Relaxed surfaces of YLaNb2N4O2 (Pmc21)

Miller indices refer to the conventional cell with roughly a = 8.0 Å, b = 5.6 Å, c = 5.8 Å. A slab's termination, or an adsorbate's site, needn't be the most stable one. Unless it was free, the lattice is the bulk crystal's, which may come from another functional.

A (010) slab (4 La, 16 N, 8 Nb, 8 O and 4 Y atoms), relaxed in r2SCAN with the first 16 atoms held:
40
Lattice="5.755 0 0 0 7.956 0 0 0 26.2327" pbc="T T F"
N 2.814 3.978 11.461
Nb 2.934 1.898 11.63
Nb 2.934 6.058 11.63
La 5.651 3.978 11.711
Y 0.283 0 11.772
N 2.557 0 12.236
O 0.928 2.157 12.78
O 0.928 5.799 12.78
O 3.805 2.157 13.453
O 3.805 5.799 13.453
N 5.435 0 13.997
Y 3.161 0 14.46
La 2.774 3.978 14.522
Nb 0.057 1.898 14.603
Nb 0.057 6.058 14.603
N 5.692 3.978 14.772
O 3.817 1.897 8.04
O 3.817 6.059 8.04
N 0.311 0 8.339
Y 2.571 0 8.739
N 0.055 3.978 8.946
Nb 5.498 1.861 8.968
La 2.623 3.978 8.974
Nb 5.498 6.095 8.968
N 1.72 1.758 10.027
N 1.72 6.198 10.027
N 4.642 1.64 10.666
N 4.642 6.316 10.666
N 1.764 1.64 15.567
N 1.764 6.316 15.567
N 4.598 1.758 16.206
N 4.598 6.198 16.206
Nb 2.62 1.861 17.264
N 2.933 3.978 17.287
La 5.5 3.978 17.258
Nb 2.62 6.095 17.264
Y 5.448 0 17.493
N 3.189 0 17.894
O 0.939 1.897 18.193
O 0.939 6.059 18.193

A (210) slab (8 La, 32 N, 16 Nb, 16 O and 8 Y atoms), relaxed in r2SCAN:
80
Lattice="5.755 0 0 0 13.7922 0 0 0 29.3008" pbc="T T F"
O 5.661 5.705 7.738
O 0.246 12.715 7.745
La 5.48 7.68 8.913
Y 0.328 0.822 8.982
Nb 0.07 4.357 9.03
N 3.024 7.8 9.103
Nb 0.145 11.509 9.162
N 2.552 0.639 9.269
N 4.71 2.766 9.391
N 1.797 3.635 9.38
N 4.607 10.128 9.814
N 1.75 10.818 9.933
Nb 2.998 2.223 10.171
N 5.439 12.918 10.334
Nb 2.964 9.209 10.356
N 5.585 5.536 10.529
La 2.735 5.82 10.656
Y 3.119 12.726 10.657
O 0.905 8.141 10.98
O 0.944 1.445 11.311
O 3.859 7.673 11.588
O 3.88 0.98 11.679
N 3.007 3.61 12.082
La 5.657 3.346 12.194
Y 0.376 10.265 12.211
Nb 0.09 13.699 12.303
Nb 0.045 6.972 12.388
N 2.645 9.9 12.468
N 1.705 12.682 12.594
N 4.58 12.141 12.895
N 1.692 6.149 13.074
N 4.589 5.678 13.463
N 5.529 8.452 13.549
Nb 2.991 4.638 13.743
Nb 2.992 11.398 13.652
La 2.847 1.176 13.78
Y 3.195 8.092 13.801
N 5.701 0.92 13.958
O 0.986 3.576 14.269
O 0.975 10.691 14.536
O 3.853 3.065 14.764
O 3.864 10.18 15.032
N 2.823 12.837 15.343
Y 0.317 5.665 15.5
La 5.725 12.581 15.521
Nb 0.114 2.358 15.649
Nb 0.114 9.118 15.558
N 2.651 5.305 15.752
N 1.711 8.078 15.838
N 4.57 7.608 16.227
N 1.702 1.615 16.405
N 4.582 1.075 16.706
N 5.522 3.856 16.832
Nb 2.923 6.784 16.913
Nb 2.967 0.058 16.998
Y 3.254 3.491 17.09
La 2.78 10.41 17.106
N 0.129 10.147 17.219
O 1.002 12.777 17.622
O 0.981 6.083 17.713
O 3.822 12.311 17.99
O 3.783 5.615 18.321
Y 0.241 1.03 18.644
La 5.612 7.936 18.644
N 2.708 8.22 18.771
Nb 0.086 4.547 18.945
N 2.561 0.838 18.967
Nb 0.121 11.534 19.13
N 4.627 2.939 19.368
N 1.729 3.629 19.487
N 4.674 10.121 19.921
N 1.832 10.99 19.91
N 5.43 13.117 20.031
Nb 3.023 2.247 20.138
N 0.147 5.957 20.198
Nb 2.947 9.399 20.271
Y 3.206 12.935 20.319
La 2.602 6.077 20.388
O 3.124 1.041 21.556
O 2.784 8.052 21.563

A (100) slab (4 La, 16 N, 8 Nb, 8 O and 4 Y atoms), relaxed in r2SCAN with the first 16 atoms held:
40
Lattice="5.6331 0 0 0 5.755 0 0 0 29.9287" pbc="T T F"
O 5.296 0.928 13.619
O 0.337 3.805 13.619
Nb 1.487 0.057 13.878
Nb 4.146 2.934 13.878
N 2.524 1.647 14.153
N 3.109 4.524 14.153
Y 4.289 0.283 15.776
N 4.752 2.557 15.776
Y 1.344 3.161 15.776
N 0.881 5.435 15.776
N 2.524 1.647 17.399
N 3.109 4.524 17.399
Nb 1.487 0.057 17.674
Nb 4.146 2.934 17.674
O 5.296 0.928 17.933
O 0.337 3.805 17.933
N 4.706 2.551 7.804
N 0.927 5.429 7.804
Y 4.456 0.316 8.024
Y 1.177 3.193 8.024
N 2.467 1.736 9.452
N 3.166 4.613 9.452
Nb 1.531 0.071 9.665
Nb 4.102 2.949 9.665
O 5.289 0.914 9.973
O 0.344 3.791 9.973
La 1.407 2.73 11.832
N 3.968 2.843 11.798
La 4.226 5.608 11.832
N 1.665 5.721 11.798
N 3.971 2.786 19.737
N 1.662 5.664 19.737
La 1.338 2.795 19.914
La 4.295 5.673 19.914
O 0.052 1.434 21.526
O 5.581 4.312 21.526
Nb 4.089 2.747 21.646
Nb 1.545 5.625 21.646
N 2.84 1.365 21.919
N 2.793 4.243 21.919

A (001) slab (8 La, 32 N, 16 Nb, 16 O and 8 Y atoms), relaxed in r2SCAN with the first 32 atoms held:
80
Lattice="9.7483 0 0 3.2382 9.1948 0 0 0 27.15" pbc="T T F"
N 9.239 0.719 11.608
N 5.984 5.316 11.608
La 4.059 1.152 11.824
La 10.552 5.749 11.824
N 2.29 3.65 11.865
N 8.783 8.247 11.865
Nb 7.34 0.117 11.985
Nb 10.438 2.31 11.985
Nb 4.085 4.714 11.985
Nb 7.183 6.907 11.985
Y 7.27 3.5 12.211
Y 4.015 8.098 12.211
O 1.955 0.972 12.856
O 4.927 3.076 12.856
O 8.448 5.569 12.856
O 11.421 7.674 12.856
N 6.965 1.122 13.575
N 9.615 2.998 13.575
N 3.71 5.719 13.575
N 6.36 7.595 13.575
N 7.002 3.879 14.485
N 3.747 8.476 14.485
N 4.203 0.948 14.743
La 2.434 3.446 14.702
N 10.696 5.545 14.743
La 8.928 8.043 14.702
Nb 5.803 2.287 14.862
Nb 8.901 4.481 14.862
Nb 2.548 6.885 14.862
Nb 5.646 9.078 14.862
Y 8.972 1.097 15.089
Y 5.717 5.694 15.089
N 9.789 3.106 7.998
N 3.55 5.59 7.998
N 4.309 0.798 8.538
N 6.878 3.547 8.516
N 4.101 8.483 8.516
La 2.248 3.71 8.727
O 7.675 6.128 8.916
O 11.151 8.589 8.916
Nb 8.852 4.336 8.993
Nb 2.701 6.883 8.993
La 8.999 7.942 9.052
Nb 2.48 0.01 9.156
Y 9.214 1.161 9.249
Nb 5.66 2.262 9.156
Y 5.576 5.487 9.249
N 10.561 5.736 9.231
O 1.725 1.553 9.984
O 4.456 3.486 9.984
N 6.571 1.473 10.615
N 6.159 8.084 10.615
N 9.182 3.465 10.706
N 3.413 6.282 10.706
O 1.513 1.584 15.689
O 4.496 3.696 15.689
O 8.019 6.11 15.668
O 11.053 8.258 15.668
N 6.735 1.609 16.324
N 5.976 7.974 16.324
N 9.257 3.506 16.456
N 3.35 6.225 16.456
N 9.316 0.87 17.425
N 5.816 5.294 17.425
Nb 1 2.174 17.457
Nb 4.111 4.376 17.457
N 2.126 3.881 17.596
La 10.475 5.858 17.554
N 8.827 8.186 17.675
Nb 7.368 0.057 17.836
Nb 7.23 6.861 17.836
Y 7.171 3.388 17.973
Y 4.154 8.154 17.973
O 8.33 5.317 18.524
O 11.697 7.702 18.524
O 2.031 1.096 18.578
O 4.785 3.046 18.578
La 4.394 0.678 19.073
N 6.836 1.255 19.097
N 6.277 7.761 19.097
